Relaxed structures from a DFT study of interstitial B at the intrinsic stacking fault on (111) in Pt (Fm-3m)

They can include metastable forms and reference structures, such as a clean host or a free molecule. Learned potentials proposed many of the starting structures, and made any amorphous part.

A guest at one site (BPt132), relaxed in r2SCAN:
133
Lattice="8.3613 -4.8274 0 0 9.6548 0 0 0 25.1164" pbc="T T T"
Pt 5.572 -3.215 2.22
Pt 1.393 -0.803 2.217
Pt 4.179 -0.801 2.224
Pt 6.967 -0.806 2.224
Pt 0 1.61 2.217
Pt 2.79 1.612 2.22
Pt 5.577 1.611 2.224
Pt 1.395 4.021 2.224
Pt 4.183 4.026 2.224
Pt 6.969 4.025 2.217
Pt 0 6.435 2.22
Pt 2.785 6.439 2.224
Pt 6.964 -4.019 4.482
Pt 2.78 -1.603 4.492
Pt 5.563 -1.605 4.493
Pt 1.398 0.808 4.482
Pt 4.19 0.814 4.493
Pt 6.971 0.794 4.493
Pt 0 3.211 4.492
Pt 2.799 3.223 4.493
Pt 5.582 3.224 4.492
Pt 1.391 5.622 4.493
Pt 4.172 5.642 4.493
Pt 0 8.042 4.482
Pt 6.951 -2.41 6.748
Pt 0 0.001 6.736
Pt 2.798 0.015 6.748
Pt 1.411 2.418 6.748
Pt 6.974 2.399 6.748
Pt 5.564 4.842 6.748
Pt 1.388 7.227 6.748
Pt 4.167 -2.404 6.769
Pt 5.575 0.001 6.77
Pt 4.195 2.423 6.769
Pt 0 4.812 6.769
Pt 2.787 4.829 6.77
Pt 5.559 -3.208 9.037
Pt 1.457 -0.84 8.988
Pt 4.194 -0.803 9.047
Pt 6.961 -0.792 9.047
Pt 2.803 1.62 9.037
Pt 5.568 1.599 9.047
Pt 0 1.683 8.988
Pt 1.401 4.036 9.047
Pt 4.168 4.025 9.047
Pt 6.905 3.988 8.988
Pt 0 6.42 9.037
Pt 2.794 6.426 9.047
B 0 0.001 10.224
Pt 6.891 -3.977 11.425
Pt 2.815 -1.624 11.367
Pt 5.573 -1.594 11.362
Pt 4.194 0.801 11.362
Pt 6.957 0.797 11.362
Pt 1.471 0.85 11.425
Pt 2.789 3.234 11.362
Pt 5.547 3.204 11.367
Pt 0 3.252 11.367
Pt 1.405 5.625 11.362
Pt 4.168 5.628 11.362
Pt 0 7.958 11.425
Pt 5.538 -3.196 13.728
Pt 1.39 -0.801 13.72
Pt 4.167 -0.787 13.703
Pt 6.961 -0.823 13.703
Pt 0 1.607 13.72
Pt 2.824 1.632 13.728
Pt 5.595 1.614 13.703
Pt 1.401 4.004 13.703
Pt 4.195 4.04 13.703
Pt 6.972 4.026 13.72
Pt 0 6.395 13.728
Pt 2.767 6.442 13.703
Pt 6.965 -4.019 16.005
Pt 2.788 -1.608 16.002
Pt 5.572 -1.603 16.009
Pt 1.397 0.808 16.005
Pt 4.186 0.806 16.009
Pt 6.965 0.801 16.009
Pt 0 3.22 16.002
Pt 2.79 3.224 16.009
Pt 5.574 3.22 16.002
Pt 1.397 5.629 16.009
Pt 4.176 5.633 16.009
Pt 0 8.043 16.005
Pt 4.18 -2.412 18.265
Pt 6.968 -2.413 18.265
Pt 0 0.001 18.262
Pt 2.787 0.002 18.265
Pt 5.575 0.001 18.269
Pt 1.394 2.415 18.265
Pt 4.182 2.416 18.265
Pt 6.968 2.416 18.265
Pt 0 4.828 18.265
Pt 2.787 4.829 18.269
Pt 5.575 4.829 18.265
Pt 1.393 7.243 18.265
Pt 5.575 -3.217 20.53
Pt 1.394 -0.803 20.529
Pt 4.181 -0.803 20.531
Pt 6.968 -0.803 20.531
Pt 0 1.61 20.529
Pt 2.787 1.61 20.53
Pt 5.575 1.611 20.531
Pt 1.394 4.024 20.531
Pt 4.181 4.024 20.531
Pt 6.968 4.024 20.529
Pt 0 6.438 20.53
Pt 2.787 6.438 20.531
Pt 6.968 -4.021 22.798
Pt 2.787 -1.608 22.799
Pt 5.574 -1.608 22.8
Pt 1.394 0.806 22.798
Pt 4.181 0.806 22.8
Pt 6.968 0.806 22.8
Pt 0 3.22 22.799
Pt 2.788 3.22 22.8
Pt 5.575 3.22 22.799
Pt 1.394 5.633 22.8
Pt 4.181 5.633 22.8
Pt 0 8.047 22.798
Pt 4.18 -2.412 25.07
Pt 6.967 -2.412 25.068
Pt 0 0.001 25.065
Pt 2.788 0.002 25.068
Pt 5.575 0.001 25.07
Pt 1.395 2.415 25.068
Pt 4.182 2.416 25.07
Pt 6.968 2.414 25.068
Pt 0 4.827 25.07
Pt 2.787 4.829 25.07
Pt 5.574 4.829 25.068
Pt 1.394 7.242 25.068

A guest at one site (BPt132), relaxed in r2SCAN:
133
Lattice="8.3613 -4.8274 0 0 9.6548 0 0 0 25.1164" pbc="T T T"
Pt 5.575 -3.217 2.23
Pt 1.395 -0.803 2.228
Pt 4.182 -0.803 2.231
Pt 6.969 -0.804 2.231
Pt 0.002 1.61 2.228
Pt 2.789 1.611 2.23
Pt 5.576 1.61 2.231
Pt 1.395 4.024 2.231
Pt 4.182 4.025 2.231
Pt 6.969 4.024 2.228
Pt 0.002 6.437 2.23
Pt 2.788 6.438 2.231
Pt 6.968 -4.021 4.497
Pt 2.782 -1.604 4.497
Pt 5.572 -1.607 4.501
Pt 1.396 0.807 4.497
Pt 4.185 0.808 4.501
Pt 6.97 0.802 4.501
Pt 0.002 3.212 4.497
Pt 2.792 3.221 4.501
Pt 5.582 3.223 4.497
Pt 1.394 5.629 4.501
Pt 4.179 5.636 4.501
Pt 0.002 8.045 4.497
Pt 4.161 -2.4 6.759
Pt 6.961 -2.415 6.763
Pt 0.002 0.001 6.759
Pt 2.791 0.01 6.763
Pt 5.576 0.001 6.773
Pt 1.404 2.412 6.763
Pt 4.203 2.427 6.759
Pt 6.976 2.409 6.763
Pt 0.002 4.805 6.759
Pt 2.789 4.829 6.773
Pt 5.574 4.838 6.763
Pt 1.388 7.236 6.763
Pt 5.552 -3.203 9.012
Pt 1.395 -0.803 9.018
Pt 4.175 -0.796 9.037
Pt 6.966 -0.813 9.037
Pt 0.002 1.61 9.018
Pt 2.812 1.624 9.012
Pt 5.586 1.612 9.037
Pt 1.398 4.014 9.037
Pt 4.189 4.032 9.037
Pt 6.97 4.024 9.018
Pt 0.002 6.41 9.012
Pt 2.779 6.44 9.037
Pt 6.898 -3.98 11.293
Pt 2.809 -1.62 11.339
Pt 5.569 -1.595 11.345
Pt 1.467 0.847 11.293
Pt 4.196 0.805 11.345
Pt 6.961 0.794 11.345
Pt 0.002 3.243 11.339
Pt 2.795 3.232 11.345
Pt 5.555 3.207 11.339
Pt 1.403 5.621 11.345
Pt 4.168 5.632 11.345
Pt 0.002 7.964 11.293
B 0.002 0.001 12.52
Pt 5.555 -3.205 13.7
Pt 1.467 -0.845 13.746
Pt 4.196 -0.802 13.694
Pt 6.961 -0.791 13.694
Pt 2.809 1.622 13.7
Pt 5.569 1.598 13.694
Pt 0.002 1.693 13.746
Pt 1.403 4.036 13.694
Pt 4.168 4.025 13.694
Pt 6.898 3.983 13.746
Pt 0.002 6.414 13.7
Pt 2.795 6.425 13.694
Pt 6.97 -4.022 16.021
Pt 2.812 -1.622 16.027
Pt 5.586 -1.61 16.002
Pt 1.395 0.806 16.021
Pt 4.175 0.798 16.002
Pt 6.966 0.815 16.002
Pt 0.002 3.247 16.027
Pt 2.779 3.217 16.002
Pt 5.552 3.206 16.027
Pt 1.398 5.643 16.002
Pt 4.189 5.626 16.002
Pt 0.002 8.047 16.021
Pt 4.203 -2.424 18.28
Pt 6.976 -2.406 18.276
Pt 0.002 0.001 18.28
Pt 2.791 -0.008 18.276
Pt 5.576 0.001 18.266
Pt 1.388 2.421 18.276
Pt 4.161 2.403 18.28
Pt 6.961 2.418 18.276
Pt 2.789 4.829 18.266
Pt 5.574 4.82 18.276
Pt 0.002 4.853 18.28
Pt 1.404 7.245 18.276
Pt 5.582 -3.221 20.542
Pt 1.396 -0.804 20.542
Pt 4.185 -0.806 20.538
Pt 6.97 -0.8 20.538
Pt 0.002 1.612 20.542
Pt 2.782 1.607 20.542
Pt 5.572 1.609 20.538
Pt 1.394 4.028 20.538
Pt 4.179 4.022 20.538
Pt 6.968 4.023 20.542
Pt 0.002 6.445 20.542
Pt 2.792 6.436 20.538
Pt 6.969 -4.022 22.811
Pt 2.789 -1.608 22.809
Pt 5.576 -1.608 22.808
Pt 1.395 0.806 22.811
Pt 4.182 0.805 22.808
Pt 6.969 0.806 22.808
Pt 0.002 3.22 22.809
Pt 2.788 3.22 22.808
Pt 5.575 3.219 22.809
Pt 1.395 5.634 22.808
Pt 4.182 5.633 22.808
Pt 0.002 8.047 22.811
Pt 4.182 -2.412 25.078
Pt 6.969 -2.412 25.078
Pt 0.002 0.001 25.078
Pt 2.789 0.001 25.078
Pt 5.576 0.001 25.078
Pt 1.395 2.415 25.078
Pt 4.182 2.415 25.078
Pt 6.969 2.415 25.078
Pt 0.002 4.829 25.078
Pt 2.789 4.829 25.078
Pt 5.576 4.829 25.078
Pt 1.395 7.242 25.078

A guest at one site (BPt132), relaxed in r2SCAN:
133
Lattice="8.3613 -4.8274 0 0 9.6548 0 0 0 25.1164" pbc="T T T"
Pt 5.577 -3.217 2.231
Pt 1.396 -0.803 2.228
Pt 4.183 -0.803 2.228
Pt 6.97 -0.802 2.229
Pt 0.002 1.611 2.228
Pt 2.79 1.611 2.226
Pt 5.577 1.611 2.228
Pt 1.396 4.025 2.228
Pt 4.184 4.025 2.228
Pt 6.971 4.025 2.229
Pt 0.003 6.438 2.231
Pt 2.79 6.437 2.229
Pt 6.972 -4.019 4.499
Pt 5.573 -1.607 4.499
Pt 8.36 -1.606 4.496
Pt 1.396 0.806 4.49
Pt 4.182 0.806 4.491
Pt 6.967 0.808 4.499
Pt 2.789 3.219 4.491
Pt 5.58 3.222 4.496
Pt 1.394 5.63 4.499
Pt 4.184 5.63 4.499
Pt 0.005 8.047 4.499
Pt 2.789 8.043 4.496
Pt 6.962 -2.403 6.763
Pt 0.009 0.006 6.76
Pt 2.788 0.004 6.753
Pt 5.567 0.006 6.761
Pt 8.35 0.002 6.763
Pt 1.398 2.413 6.753
Pt 4.179 2.413 6.753
Pt 6.975 2.424 6.763
Pt 2.788 4.818 6.761
Pt 5.587 4.829 6.763
Pt 1.4 7.231 6.763
Pt 4.176 7.231 6.763
Pt 5.574 -3.218 9.031
Pt 8.343 -3.198 9.005
Pt 4.172 -0.83 9.005
Pt 6.95 -0.794 9.04
Pt 2.787 1.609 9.044
Pt 5.592 1.629 9.006
Pt 1.367 4.029 9.005
Pt 4.207 4.029 9.006
Pt 6.985 4.033 9.04
Pt 0 6.437 9.031
Pt 2.787 6.417 9.04
Pt 1.402 8.825 9.005
Pt 1.193 0.689 11.248
Pt 4.377 0.689 11.248
Pt 2.785 3.447 11.248
Pt 2.785 -1.553 11.346
Pt 0.048 3.189 11.346
Pt 5.523 3.189 11.346
Pt 5.671 -1.661 11.358
Pt 7.06 0.744 11.358
Pt 8.261 3.166 11.358
Pt 6.872 5.572 11.358
Pt 1.396 5.742 11.358
Pt 4.174 5.742 11.358
B 2.785 1.608 12.005
Pt 5.576 -3.217 13.697
Pt 1.401 -0.798 13.69
Pt 4.178 -0.799 13.69
Pt 6.97 -0.803 13.697
Pt 0.009 1.612 13.69
Pt 5.57 1.612 13.69
Pt 1.397 4.018 13.69
Pt 4.181 4.018 13.69
Pt 6.97 4.025 13.698
Pt 0.002 6.438 13.697
Pt 2.789 6.438 13.697
Pt 2.79 1.611 13.966
Pt 2.789 -1.593 16.001
Pt 5.591 -1.614 15.995
Pt 6.982 0.796 15.995
Pt 0.015 3.212 16.001
Pt 5.563 3.212 16.001
Pt 8.348 3.213 15.995
Pt 1.397 5.649 15.995
Pt 4.18 5.649 15.995
Pt 6.956 5.623 15.995
Pt 1.355 0.782 16.078
Pt 4.223 0.782 16.078
Pt 2.789 3.267 16.078
Pt 4.189 -2.398 18.265
Pt 6.979 -2.425 18.265
Pt 2.789 0.001 18.298
Pt 5.604 -0.015 18.291
Pt 1.395 2.415 18.298
Pt 4.183 2.415 18.298
Pt 6.96 2.402 18.265
Pt 0.017 4.827 18.265
Pt 5.561 4.827 18.265
Pt 8.335 4.813 18.291
Pt 2.789 4.861 18.291
Pt 1.389 7.257 18.265
Pt 5.577 -3.217 20.533
Pt 1.39 -0.802 20.545
Pt 4.189 -0.802 20.545
Pt 6.982 -0.81 20.54
Pt 0 1.606 20.545
Pt 5.579 1.606 20.545
Pt 1.399 4.029 20.545
Pt 4.18 4.029 20.545
Pt 6.959 4.018 20.54
Pt 0.002 6.438 20.533
Pt 2.789 6.452 20.54
Pt 2.79 1.611 20.557
Pt 6.968 -4.022 22.809
Pt 2.79 -1.606 22.81
Pt 5.579 -1.608 22.809
Pt 1.395 0.806 22.814
Pt 4.185 0.806 22.815
Pt 6.973 0.805 22.809
Pt 0.004 3.219 22.81
Pt 2.79 3.222 22.815
Pt 5.576 3.219 22.81
Pt 1.396 5.636 22.809
Pt 4.183 5.636 22.809
Pt 0.001 8.046 22.809
Pt 4.184 -2.411 25.078
Pt 6.971 -2.413 25.078
Pt 0.001 0.001 25.077
Pt 2.79 0.002 25.078
Pt 5.578 0.001 25.077
Pt 1.396 2.416 25.078
Pt 4.184 2.416 25.078
Pt 6.97 2.415 25.078
Pt 0.004 4.829 25.078
Pt 2.79 4.831 25.077
Pt 5.576 4.829 25.078
Pt 1.396 7.244 25.078

A guest at one site (BPt132), relaxed in r2SCAN:
133
Lattice="8.3613 -4.8274 0 0 9.6548 0 0 0 25.1164" pbc="T T T"
Pt 5.567 -3.209 2.217
Pt 8.358 -3.214 2.208
Pt 4.174 -0.799 2.217
Pt 6.958 -0.8 2.217
Pt 2.792 1.613 2.208
Pt 5.583 1.618 2.217
Pt 1.394 4.016 2.217
Pt 4.192 4.027 2.217
Pt 6.976 4.029 2.217
Pt 0.003 6.428 2.217
Pt 2.785 6.428 2.217
Pt 1.394 8.847 2.208
Pt 6.957 -4.007 4.478
Pt 5.559 -1.598 4.498
Pt 8.344 -1.605 4.478
Pt 1.394 0.806 4.465
Pt 4.193 0.82 4.478
Pt 6.968 0.806 4.498
Pt 2.806 3.223 4.478
Pt 5.59 3.229 4.498
Pt 1.394 5.616 4.498
Pt 4.181 5.634 4.498
Pt 0.007 8.03 4.478
Pt 2.781 8.03 4.478
Pt 2.853 -0.036 6.719
Pt 1.394 2.491 6.719
Pt 8.297 4.791 6.719
Pt 6.952 -2.402 6.774
Pt 5.588 0.003 6.781
Pt 8.354 0.012 6.781
Pt 4.198 2.425 6.774
Pt 6.963 2.404 6.781
Pt 2.795 4.839 6.781
Pt 5.562 4.831 6.781
Pt 1.394 7.224 6.774
Pt 4.186 7.231 6.781
B 1.394 0.806 7.938
Pt 8.292 -3.176 9.136
Pt 4.198 -0.813 9.071
Pt 6.962 -0.789 9.061
Pt 5.59 1.61 9.061
Pt 8.354 1.598 9.061
Pt 2.857 1.651 9.136
Pt 1.394 4.044 9.071
Pt 4.188 4.038 9.061
Pt 6.951 4.015 9.071
Pt 2.796 6.426 9.061
Pt 5.56 6.437 9.061
Pt 1.394 8.772 9.136
Pt 2.812 -1.609 11.397
Pt 5.598 -1.621 11.372
Pt 1.394 0.806 11.406
Pt 4.195 0.786 11.397
Pt 6.968 0.806 11.373
Pt 0.011 3.241 11.397
Pt 2.777 3.241 11.397
Pt 5.551 3.206 11.372
Pt 8.338 3.218 11.397
Pt 4.181 5.634 11.373
Pt 6.955 5.614 11.397
Pt 1.394 5.661 11.372
Pt 5.57 -3.212 13.708
Pt 8.359 -3.215 13.71
Pt 4.18 -0.802 13.713
Pt 6.962 -0.801 13.708
Pt 2.791 1.613 13.71
Pt 5.58 1.616 13.708
Pt 1.394 4.023 13.713
Pt 4.188 4.026 13.708
Pt 6.97 4.025 13.713
Pt 0.002 6.432 13.708
Pt 2.786 6.432 13.708
Pt 1.394 8.848 13.71
Pt 6.967 -4.019 16.001
Pt 2.786 -1.61 16.001
Pt 5.572 -1.606 16.001
Pt 8.359 -1.608 16.001
Pt 1.394 0.806 15.997
Pt 4.182 0.808 16.001
Pt 6.968 0.806 16
Pt 2.79 3.22 16.001
Pt 5.578 3.222 16.001
Pt 1.394 5.63 16.001
Pt 4.181 5.634 16
Pt 0.002 8.045 16.001
Pt 4.181 -2.412 18.259
Pt 6.968 -2.412 18.259
Pt 0.001 0.002 18.257
Pt 2.787 0.002 18.257
Pt 5.575 0.002 18.259
Pt 1.394 2.415 18.257
Pt 4.182 2.416 18.259
Pt 6.969 2.415 18.259
Pt 0 4.829 18.259
Pt 2.788 4.829 18.259
Pt 5.575 4.829 18.259
Pt 1.394 7.242 18.259
Pt 5.575 -3.217 20.524
Pt 1.394 -0.803 20.523
Pt 4.181 -0.803 20.524
Pt 6.968 -0.803 20.524
Pt 0.001 1.611 20.523
Pt 2.788 1.611 20.523
Pt 5.575 1.611 20.524
Pt 1.394 4.024 20.524
Pt 4.181 4.025 20.524
Pt 6.968 4.025 20.524
Pt 0.001 6.438 20.524
Pt 2.788 6.438 20.524
Pt 6.968 -4.021 22.793
Pt 2.788 -1.608 22.793
Pt 5.574 -1.607 22.794
Pt 1.394 0.806 22.791
Pt 4.182 0.806 22.793
Pt 6.968 0.806 22.795
Pt 0 3.22 22.793
Pt 2.788 3.22 22.793
Pt 5.575 3.22 22.794
Pt 1.394 5.633 22.794
Pt 4.181 5.634 22.795
Pt 0.001 8.047 22.793
Pt 4.179 -2.411 25.064
Pt 6.966 -2.411 25.061
Pt 0.001 0.002 25.059
Pt 2.787 0.002 25.059
Pt 5.573 0.003 25.064
Pt 1.394 2.415 25.059
Pt 4.184 2.417 25.061
Pt 6.971 2.416 25.064
Pt 0 4.827 25.064
Pt 2.788 4.827 25.064
Pt 5.577 4.831 25.064
Pt 1.394 7.24 25.061

A guest at one site (BPt132), relaxed in r2SCAN:
133
Lattice="8.3613 -4.8274 0 0 9.6548 0 0 0 25.1164" pbc="T T T"
B 1.393 0.805 1.107
Pt 8.293 -3.179 2.317
Pt 4.198 -0.815 2.262
Pt 6.961 -0.792 2.253
Pt 2.854 1.648 2.317
Pt 5.588 1.608 2.253
Pt 8.353 1.597 2.253
Pt 1.393 4.043 2.262
Pt 4.186 4.036 2.253
Pt 6.95 4.013 2.262
Pt 2.795 6.425 2.253
Pt 5.56 6.435 2.253
Pt 1.393 8.772 2.317
Pt 5.588 -1.617 4.542
Pt 6.967 0.805 4.542
Pt 5.56 3.21 4.542
Pt 1.393 5.648 4.542
Pt 4.18 5.632 4.542
Pt 2.804 -1.612 4.562
Pt 1.393 0.805 4.576
Pt 4.192 0.792 4.562
Pt 0.005 3.235 4.562
Pt 2.781 3.235 4.562
Pt 8.344 3.215 4.562
Pt 6.956 5.619 4.562
Pt 4.191 -2.417 6.818
Pt 6.974 -2.418 6.819
Pt 2.791 -0.002 6.828
Pt 5.582 -0.008 6.818
Pt 1.393 2.418 6.828
Pt 4.173 2.41 6.819
Pt 6.957 2.411 6.818
Pt 0.002 4.838 6.818
Pt 2.784 4.838 6.818
Pt 5.566 4.82 6.818
Pt 8.357 4.825 6.828
Pt 1.393 7.249 6.819
Pt 1.393 -0.804 9.083
Pt 4.184 -0.807 9.08
Pt 6.97 -0.805 9.077
Pt 0 1.609 9.083
Pt 2.786 1.609 9.083
Pt 5.572 1.607 9.077
Pt 8.36 1.612 9.077
Pt 1.393 4.027 9.08
Pt 4.177 4.022 9.077
Pt 6.964 4.021 9.08
Pt 2.788 6.44 9.077
Pt 5.576 6.434 9.077
Pt 2.788 -1.61 11.371
Pt 5.574 -1.609 11.369
Pt 1.393 0.805 11.373
Pt 4.181 0.804 11.371
Pt 6.967 0.805 11.369
Pt 0 3.219 11.371
Pt 2.787 3.219 11.371
Pt 5.573 3.218 11.369
Pt 8.36 3.218 11.371
Pt 1.393 5.633 11.369
Pt 4.18 5.632 11.369
Pt 6.966 5.632 11.371
Pt 5.573 -3.218 13.692
Pt 1.393 -0.805 13.692
Pt 4.18 -0.804 13.692
Pt 6.967 -0.804 13.692
Pt -0.001 1.609 13.692
Pt 2.787 1.609 13.692
Pt 5.574 1.61 13.692
Pt 1.393 4.022 13.692
Pt 4.181 4.023 13.692
Pt 6.968 4.023 13.692
Pt 0 6.436 13.692
Pt 2.787 6.436 13.692
Pt 6.967 -4.022 15.982
Pt 5.573 -1.608 15.984
Pt 8.36 -1.609 15.982
Pt 1.393 0.805 15.98
Pt 4.181 0.805 15.982
Pt 6.967 0.805 15.984
Pt 2.788 3.219 15.982
Pt 5.575 3.219 15.984
Pt 1.393 5.63 15.984
Pt 4.18 5.632 15.984
Pt 0 8.045 15.982
Pt 2.787 8.045 15.982
Pt 4.178 -2.413 18.243
Pt 6.965 -2.412 18.241
Pt 0 0 18.238
Pt 2.786 0 18.238
Pt 5.572 0.001 18.243
Pt 1.393 2.413 18.238
Pt 4.183 2.415 18.241
Pt 6.97 2.414 18.243
Pt -0.001 4.825 18.243
Pt 2.787 4.825 18.243
Pt 5.575 4.829 18.243
Pt 1.393 7.238 18.241
Pt 5.567 -3.211 20.509
Pt 8.357 -3.216 20.5
Pt 4.174 -0.801 20.508
Pt 6.958 -0.802 20.509
Pt 2.79 1.611 20.5
Pt 5.581 1.616 20.509
Pt 1.393 4.016 20.508
Pt 4.19 4.026 20.509
Pt 6.973 4.026 20.508
Pt 0.002 6.427 20.509
Pt 2.784 6.427 20.509
Pt 1.393 8.846 20.5
Pt 6.956 -4.01 22.77
Pt 5.56 -1.601 22.79
Pt 8.344 -1.606 22.77
Pt 1.393 0.805 22.757
Pt 4.192 0.818 22.77
Pt 6.967 0.805 22.79
Pt 2.804 3.222 22.77
Pt 5.587 3.226 22.79
Pt 1.393 5.616 22.79
Pt 4.18 5.632 22.79
Pt 0.005 8.029 22.77
Pt 2.781 8.029 22.77
Pt 2.855 -0.039 25.014
Pt 1.393 2.493 25.014
Pt 8.293 4.788 25.014
Pt 6.95 -2.404 25.069
Pt 5.589 0.001 25.078
Pt 8.353 0.012 25.078
Pt 4.197 2.424 25.069
Pt 6.961 2.401 25.078
Pt 2.795 4.84 25.078
Pt 5.559 4.828 25.078
Pt 1.393 7.221 25.069
Pt 4.187 7.228 25.078
